Trigonal ScZn3GaSe6 from first principles

ScZn3GaSe6 was modelled from ScZn3GaO6 (R3m; itself a constructed crystal) by replacing O by Se.

r2SCAN: meta-GGA DFT (our DFT code), gave the structure
HSE06: hybrid DFT (our DFT code), relaxed for itself
PBEsol: plane-wave DFT (our DFT code), relaxed for itself

Computing times, on virtual CPUs of a shared AMD EPYC server
Method | k-points | One run
r2SCAN (our DFT code) | 7×7×7 | 3.1 min on 1 CPU
r2SCAN (VASP) | 7×7×7 | not given
PBEsol (our DFT code) | 7×7×7 | 2.1 min on 1 CPU
r2SCAN+D3(BJ) (our DFT code) | 7×7×7 | 90 s on 1 CPU
PBE0 (our DFT code) | 4×4×4 | 2.2 min on 4 CPUs
HSE06 (our DFT code) | 4×4×4 | 1.7 min on 4 CPUs
One run is the wall time to compute the 11-atom cell from scratch, at fixed geometry with those k-points, plus any analysis of its bands, orbitals and charges, which differs between methods. Semilocal runs correct the energies, forces and stresses of PBE0 (our DFT code) and HSE06 (our DFT code) for a coarse k-mesh, and a single run's time leaves them out.

The HSE06 k-mesh is coarse, which can put its gap about 0.1 eV off.

data_ScZn3GaSe6
_symmetry_space_group_name_H-M 'R3m'
_symmetry_Int_Tables_number 160
_cell_length_a 3.964
_cell_length_b 3.964
_cell_length_c 57.42
_cell_angle_alpha 90
_cell_angle_beta 90
_cell_angle_gamma 120
loop_
_atom_site_label
_atom_site_fract_x
_atom_site_fract_y
_atom_site_fract_z
Se1 0 0 0.9309
Se2 0 0 0.822
Se3 0 0 0.6565
Se4 0 0 0.5472
Se5 0 0 0.4312
Se6 0 0 0.0471
Sc1 0 0 0.7402
Zn1 0 0 0.0058
Zn2 0 0 0.8664
Zn3 0 0 0.4757
Ga1 0 0 0.6138

Property | Method and value
Band gap (eV) | r2SCAN gives 0.00, HSE06 gives 0.30, PBEsol gives 0.00
Formation energy (eV/atom) | r2SCAN gives −1.006, HSE06 gives −1.013, PBEsol gives −0.825
Volume per atom (Å³) | r2SCAN gives 23.68, HSE06 gives 23.81, PBEsol gives 23.07
Bulk modulus (GPa) | PBEsol gives 55

It has no band gap in r2SCAN. PBE0 typically makes a semiconductor's gap 0.5 eV too wide. The hybrid PBE0 in our DFT code disagrees on the band gap, giving 0.89 eV. mBEEF in the program VASP has no result, as its relaxation didn't settle in 14 steps.

At 0 K, PBEsol finds no imaginary vibration at the zone centre, though the machine-learned potential MACE-MPA-0 finds almost no stiffness against one strain.